Relaxed structures from a DFT study of the aqueous equilibrium [Zr(OH)2(H2O)6]²⁺ + C2H5NO2 ⇌ [Zr(C2H5NO2)(OH)2(H2O)4]²⁺ + 2 H2O; ligand, in any protonation state: glycinate

They can include metastable forms and fragments. Learned potentials proposed many of the starting structures.

A dissolved species (2 C, 13 H, 1 N, 7 O and 1 Zr atoms, charge +2, singlet), relaxed in B3LYP-D4 in a continuum of water:
24
pbc="F F F"
Zr 0.964 0.703 -0.83
N -1.858 -1.138 1.152
C -2.819 -0.282 0.412
C -2.25 0.273 -0.887
O -2.992 0.878 -1.651
O -0.987 0.069 -1.096
H -2.268 -1.457 2.04
H -1.605 -1.978 0.613
H -3.094 0.563 1.06
H -3.723 -0.867 0.199
O 0.727 0.269 1.45
O 1.324 -1.553 -0.711
O 1.607 0.872 -2.667
O 3.118 0.737 -0.174
O 0.552 2.551 -0.376
H 0.204 3.089 0.348
H 3.833 0.521 -0.796
H 0.679 1.037 2.045
H 2.09 0.335 -3.31
H 0.609 -2.151 -0.438
H -0.977 -0.633 1.369
H 2.146 -1.907 -0.334
H 1.322 -0.371 1.877
H 3.401 0.441 0.707

A dissolved species (2 C, 17 H, 1 N, 9 O and 1 Zr atoms, charge +2, singlet), relaxed in B3LYP-D4 in a continuum of water:
30
pbc="F F F"
Zr -0.18 0.252 0.99
N -1.224 -0.896 -2.702
C 0.191 -0.671 -3.088
C 1.085 -0.596 -1.858
O 0.561 -0.953 -0.745
O 2.244 -0.17 -1.982
H -1.852 -0.743 -3.5
H -1.491 -0.238 -1.912
H 0.528 -1.479 -3.753
H 0.256 0.279 -3.633
O -1.545 0.403 2.446
O -1.476 0.716 -0.523
O -1.302 -1.817 0.881
O 0.895 1.192 2.891
O 1.071 -1.417 2.032
O 1.973 0.951 0.485
O -0.296 2.579 0.958
H -1.377 -1.856 -2.369
H -2.464 0.114 2.351
H -2.123 1.427 -0.411
H -2.26 -1.806 1.037
H -1.173 -2.244 0.018
H 1.831 0.988 3.048
H 0.425 0.983 3.715
H 2.02 -1.232 2.128
H 1.009 -2.307 1.649
H 2.322 0.625 -0.382
H 2.227 1.883 0.572
H -0.191 3.006 0.092
H 0.317 3.027 1.565

A dissolved species (2 C, 15 H, 1 N, 8 O and 1 Zr atoms, charge +2, singlet), relaxed in B3LYP-D4 in a continuum of water:
27
pbc="F F F"
Zr 0.183 0.978 0.786
N 0.074 -2.25 -1.538
C 1.268 -2.699 -0.777
C 2.046 -1.541 -0.163
O 1.472 -0.385 -0.208
O 3.144 -1.764 0.342
H 0.339 -1.699 -2.365
H -0.556 -1.656 -0.964
H 0.928 -3.357 0.036
H 1.917 -3.277 -1.446
O 0.688 -0.11 2.383
O 1.363 2.517 1.044
O -1.588 -0.333 -0.013
O -1.336 1.465 2.468
O -1.447 2.72 0.178
O 0.262 1.453 -1.575
H -0.468 -3.059 -1.87
H 1.429 -0.731 2.446
H 1.487 3.371 0.605
H -2.196 0.063 -0.661
H -2.149 -0.757 0.66
H -1.486 0.796 3.157
H -2.186 1.892 2.277
H -1.066 3.459 -0.325
H -2.217 2.425 -0.336
H -0.535 1.754 -2.04
H 0.63 0.726 -2.102

A dissolved species (2 C, 15 H, 1 N, 8 O and 1 Zr atoms, charge +2, singlet), relaxed in B3LYP-D4 in a continuum of water:
27
pbc="F F F"
Zr 0.067 0.24 -0.326
N -0.663 -0.107 1.904
C 0.438 -0.524 2.786
C 1.491 -1.255 1.97
O 1.4 -1.064 0.684
O 2.365 -1.938 2.496
H -1.391 -0.827 1.896
H -1.111 0.739 2.261
H 0.098 -1.155 3.62
H 0.923 0.368 3.212
O -1.987 1.276 -0.104
O 2.067 0.824 -1.327
O 0.632 1.971 0.456
O -1.541 -1.353 -0.502
O -0.529 1.024 -2.39
O 0.699 -1.479 -1.832
H -1.445 -2.027 -1.194
H 1.485 -1.978 -1.552
H 0.057 0.909 -3.157
H -1.965 2.247 -0.117
H 2.301 0.523 -2.22
H 0.151 2.485 1.121
H -2.468 -1.336 -0.215
H -2.719 1.014 -0.688
H -1.44 0.943 -2.716
H 2.27 1.774 -1.284
H 0.815 -1.295 -2.779

A dissolved species (2 C, 15 H, 1 N, 8 O and 1 Zr atoms, charge +2, singlet), relaxed in B3LYP-D4 in a continuum of water:
27
pbc="F F F"
Zr -0.901 0.099 -0.915
N 1.886 -1.103 3.099
C 2.242 -1.081 1.66
C 1.079 -0.628 0.812
O 1.235 -0.559 -0.446
O -0.027 -0.325 1.325
H 2.69 -1.403 3.668
H 1.11 -1.752 3.292
H 3.091 -0.399 1.515
H 2.549 -2.091 1.355
O -0.227 2.083 0.063
O -0.399 -1.214 -2.752
O -2.22 1.038 -2.083
O 0.559 1.212 -2.413
O -2.606 0.616 0.567
O -1.697 -1.717 -0.592
H -2.045 1.388 -2.967
H -2.172 -1.905 0.23
H -0.317 2.889 -0.473
H -2.417 0.449 1.506
H -1.054 -1.903 -2.954
H 1.48 1.3 -2.116
H -0.569 2.3 0.945
H -2.94 1.528 0.52
H 1.597 -0.173 3.437
H 0.282 2.098 -2.699
H -0.211 -0.748 -3.583

A dissolved species (2 C, 13 H, 1 N, 7 O and 1 Zr atoms, charge +2, singlet), relaxed in B3LYP-D4 in a continuum of water:
24
pbc="F F F"
Zr 0.925 0.127 -0.679
N -2.056 0.371 1.542
C -2.638 -0.8 0.84
C -2.127 -0.985 -0.585
O -1.079 -0.3 -0.933
O -2.705 -1.773 -1.322
H -2.411 0.419 2.506
H -2.312 1.255 1.082
H -3.731 -0.703 0.826
H -2.377 -1.703 1.41
O 1.316 -2.048 -0.7
O 3.076 0.458 -0.1
O 0.72 0.231 1.324
O 1.64 0.409 -2.486
O 0.486 2.307 -0.666
H -1.002 0.327 1.584
H 0.372 2.828 -1.478
H 1.797 -2.517 -1.403
H 3.417 0.273 0.791
H 2.37 0.799 -2.985
H 1.261 -2.633 0.073
H 1.271 0.569 2.044
H 3.811 0.352 -0.725
H -0.025 2.737 0.04

A dissolved species (2 C, 11 H, 1 N, 6 O and 1 Zr atoms, charge +2, singlet), relaxed in B3LYP-D4 in a continuum of water:
21
pbc="F F F"
Zr 0.34 -0.857 -1.438
N -0.657 2.279 2.324
C 0.58 2.094 1.529
C 0.414 1.013 0.496
O 1.399 0.722 -0.261
O -0.668 0.384 0.356
H -0.922 1.421 2.829
H -1.458 2.55 1.735
H 0.829 3.041 1.029
H 1.404 1.83 2.206
O 0.569 -2.292 0.32
O -0.278 0.246 -2.885
O -1.49 -2.083 -1.679
O 1.894 -1.727 -2.219
H -2.254 -1.796 -2.208
H 0.987 -3.162 0.204
H -0.887 0.712 -3.471
H 2.623 -2.268 -1.878
H -0.526 3.022 3.027
H -1.798 -2.74 -1.032
H -0.101 -2.388 1.017

A dissolved species with 12 outer waters (2 C, 39 H, 1 N, 20 O and 1 Zr atoms, charge +2, singlet), relaxed in B3LYP-D4 in a continuum of water:
63
pbc="F F F"
Zr -1.43 -0.547 -1.232
N 1.826 -1.092 2.569
C 1.917 -1.62 1.195
C 0.716 -1.226 0.372
O 0.756 -1.355 -0.887
O -0.333 -0.782 0.909
H 2.683 -1.348 3.117
H 0.994 -1.468 3.069
H 2.829 -1.242 0.717
H 1.974 -2.718 1.23
O -1.008 1.554 -0.342
O -1.021 -1.82 -3.143
O -2.849 0.268 -2.374
O -0.002 0.55 -2.673
O -3.094 -0.309 0.334
O -1.999 -2.464 -0.797
H -2.647 0.872 -3.11
H -2.276 -2.665 0.116
H -0.921 2.327 -0.963
H -3.059 -1.001 1.042
H -0.74 -2.753 -2.958
H 0.82 0.958 -2.289
H -1.627 1.86 0.367
H -3.189 0.556 0.795
H 1.747 -0.063 2.539
H -0.444 1.217 -3.254
H -0.31 -1.403 -3.655
O -0.706 -1.977 3.806
H -0.755 -2.351 4.7
H -0.915 -1.022 3.901
O 1.825 3.998 -2.562
H 2.14 3.116 -2.251
H 2.358 4.646 -2.078
O -2.774 -2.441 1.974
H -2.072 -2.36 2.662
H -3.525 -2.874 2.406
O -1.578 2.278 -4.045
H -1.402 2.996 -3.39
H -1.352 2.64 -4.915
O 4.139 -1.895 3.932
H 4.021 -2.016 4.888
H 4.881 -1.274 3.854
O 2.311 1.489 -1.613
H 2.819 0.668 -1.81
H 2.161 1.492 -0.639
O -2.781 2.05 1.635
H -2.242 1.737 2.401
H -3.24 2.861 1.901
O -0.63 -4.299 -2.127
H -1.137 -3.746 -1.468
H 0.252 -4.409 -1.742
O -1.027 0.702 3.194
H -0.282 1.242 3.499
H -0.715 0.288 2.359
O 1.53 1.576 1.067
H 0.609 1.622 0.731
H 1.706 2.451 1.443
O -0.783 3.746 -1.914
H -1.16 4.554 -1.533
H 0.173 3.945 -2.106
O 3.245 -1.075 -2.087
H 3.226 -1.309 -3.027
H 2.363 -1.334 -1.739

A dissolved species with 12 outer waters (2 C, 39 H, 1 N, 20 O and 1 Zr atoms, charge +2, singlet), relaxed in B3LYP-D4 in a continuum of water:
63
pbc="F F F"
Zr -0.226 -0.666 -1.695
N 1.817 -1.569 2.726
C 2.416 -1.813 1.396
C 1.449 -1.43 0.304
O 1.822 -1.45 -0.908
O 0.273 -1.088 0.584
H 2.466 -1.845 3.472
H 0.932 -2.116 2.843
H 3.337 -1.224 1.293
H 2.67 -2.878 1.294
O 0.153 1.254 -0.605
O 0.669 -1.942 -3.436
O -1.377 0.181 -3.146
O 1.37 0.536 -2.892
O -2.203 -0.334 -0.57
O -1.02 -2.548 -1.56
H -2.275 -0.202 -3.22
H -1.904 -2.587 -1.166
H 0.283 2.096 -1.106
H -2.24 -0.669 0.366
H 0.044 -2.577 -3.821
H 2.262 0.601 -2.442
H -0.3 1.43 0.257
H -2.516 0.609 -0.517
H 1.6 -0.547 2.84
H 1.103 1.474 -3.007
H 1.015 -1.409 -4.171
O -2.27 -0.957 2.053
H -3.133 -1.094 2.471
H -1.707 -1.727 2.318
O -2.093 2.748 -2.888
H -1.846 1.793 -3.063
H -2.655 3.025 -3.627
O -0.009 -4.266 0.314
H -0.406 -5.131 0.139
H -0.339 -3.675 -0.413
O -1.226 1.656 1.736
H -1.916 2.074 1.182
H -1.586 0.766 1.946
O -3.016 2.248 -0.373
H -2.77 2.562 -1.279
H -3.975 2.37 -0.301
O 0.523 3.166 -2.452
H -0.423 3.282 -2.711
H 0.927 4.045 -2.422
O 2.033 2.491 5.038
H 1.421 2.312 5.769
H 2.045 3.459 4.964
O 3.441 1.644 0.908
H 3.633 2.591 0.981
H 2.672 1.493 1.513
O -0.598 -3.052 2.671
H -0.434 -3.565 1.834
H -0.859 -3.703 3.339
O -3.943 -1.067 -2.686
H -3.533 -0.921 -1.809
H -4.71 -0.475 -2.704
O 1.407 1.195 2.701
H 0.52 1.473 2.396
H 1.581 1.686 3.54
O 3.727 0.941 -1.717
H 3.584 1.153 -0.761
H 4.311 0.168 -1.72

A dissolved species with 12 outer waters (2 C, 41 H, 1 N, 21 O and 1 Zr atoms, charge +2, singlet), relaxed in B3LYP-D4 in a continuum of water:
66
pbc="F F F"
Zr -0.546 0.299 -0.119
N -1.654 -0.935 -3.684
C -0.253 -0.79 -4.14
C 0.692 -0.801 -2.948
O 0.162 -0.948 -1.802
O 1.914 -0.654 -3.143
H -2.311 -0.849 -4.467
H -1.868 -0.193 -2.959
H 0 -1.607 -4.829
H -0.146 0.164 -4.675
O -1.919 0.503 1.431
O -1.732 0.918 -1.664
O -1.958 -1.514 -0.296
O 0.854 0.968 1.776
O 0.538 -1.533 0.837
O 1.463 1.065 -0.843
O -0.607 2.566 0.074
H -1.785 -1.862 -3.238
H -2.489 -0.259 1.627
H -2.281 1.717 -1.589
H -2.315 -1.936 0.526
H -1.768 -2.229 -0.95
H 1.717 0.497 1.779
H 0.421 0.774 2.643
H 1.488 -1.331 1.007
H 0.549 -2.355 0.282
H 1.968 0.591 -1.527
H 1.955 1.893 -0.6
H -1.438 3.034 -0.2
H -0.152 3.092 0.767
O 2.898 3.217 -0.14
H 3.013 3.923 -0.794
H 2.378 3.603 0.603
O 3.224 -2.238 -1.204
H 3.254 -1.744 -0.362
H 2.856 -1.602 -1.857
O -3.002 3.404 -0.763
H -3.215 4.332 -0.943
H -3.459 3.166 0.086
O -1.393 -3.425 -2.171
H -1.904 -4.247 -2.133
H -0.509 -3.633 -1.785
O -2.907 -2.221 2.104
H -3.499 -2.968 2.276
H -2.104 -2.356 2.67
O -3.788 2.458 1.632
H -3.106 1.735 1.578
H -4.64 1.998 1.688
O 1.147 3.688 1.882
H 1.179 2.739 2.137
H 1.085 4.201 2.701
O 3.091 -0.692 1.348
H 3.72 -0.001 0.995
H 3.537 -1.1 2.105
O 4.734 1.221 0.435
H 5.165 0.97 -0.396
H 4.159 1.987 0.205
O 0.962 -3.701 -0.763
H 1.173 -4.541 -0.328
H 1.836 -3.284 -0.991
O -0.501 -2.223 3.384
H -0.066 -2.041 2.523
H -0.582 -1.333 3.785
O -0.811 0.533 3.865
H -1.393 0.648 3.068
H -1.031 1.245 4.483

A dissolved species with 12 outer waters (2 C, 41 H, 1 N, 21 O and 1 Zr atoms, charge +2, singlet), relaxed in B3LYP-D4 in a continuum of water:
66
pbc="F F F"
Zr 0.143 0.545 -0.736
N -0.876 -0.896 -4.28
C 0.556 -0.873 -4.66
C 1.42 -0.706 -3.417
O 0.828 -0.874 -2.296
O 2.619 -0.411 -3.543
H -1.482 -0.869 -5.108
H -1.077 -0.064 -3.666
H 0.816 -1.809 -5.175
H 0.733 -0.034 -5.345
O -1.439 1.178 0.491
O -0.773 1.187 -2.459
O -1.483 -1.068 -0.856
O 1.196 1.155 1.27
O 0.935 -1.333 0.373
O 2.318 0.943 -1.124
O 0.43 2.859 -0.721
H -1.096 -1.752 -3.735
H -2.288 0.737 0.343
H -1.26 2.023 -2.469
H -2.033 -1.333 -0.079
H -1.418 -1.846 -1.46
H 2.024 0.669 1.481
H 0.636 1.106 2.066
H 1.849 -1.243 0.733
H 0.89 -2.208 -0.095
H 2.739 0.547 -1.917
H 2.886 1.67 -0.739
H -0.44 3.324 -0.709
H 0.913 3.245 0.052
O -0.181 -4.586 1.795
H -0.365 -3.703 2.194
H -1.028 -5.058 1.824
O -1.064 0.956 3.087
H -0.856 0.005 3.197
H -1.267 1.049 2.109
O 3.749 2.882 -0.009
H 4.449 2.535 0.565
H 3.112 3.327 0.597
O 0.682 -3.815 -0.659
H 1.503 -4.282 -0.878
H 0.359 -4.211 0.194
O 0.352 3.32 3.67
H -0.134 2.471 3.567
H 0.941 3.181 4.427
O -3.874 0.321 2.979
H -2.98 0.669 3.183
H -4.341 1.064 2.566
O 1.688 4.096 1.388
H 1.242 3.808 2.225
H 1.63 5.063 1.373
O -0.612 -1.93 2.636
H -1.51 -1.904 2.233
H -0.029 -1.649 1.897
O -3.025 -1.671 1.318
H -3.674 -2.389 1.274
H -3.442 -0.948 1.853
O 3.288 -0.603 1.544
H 4.091 -0.483 1.012
H 3.581 -1.006 2.376
O -1.208 -3.199 -2.525
H -0.509 -3.577 -1.936
H -1.938 -3.836 -2.52
O -2.1 3.732 -0.134
H -2.79 3.713 -0.814
H -2.009 2.792 0.17
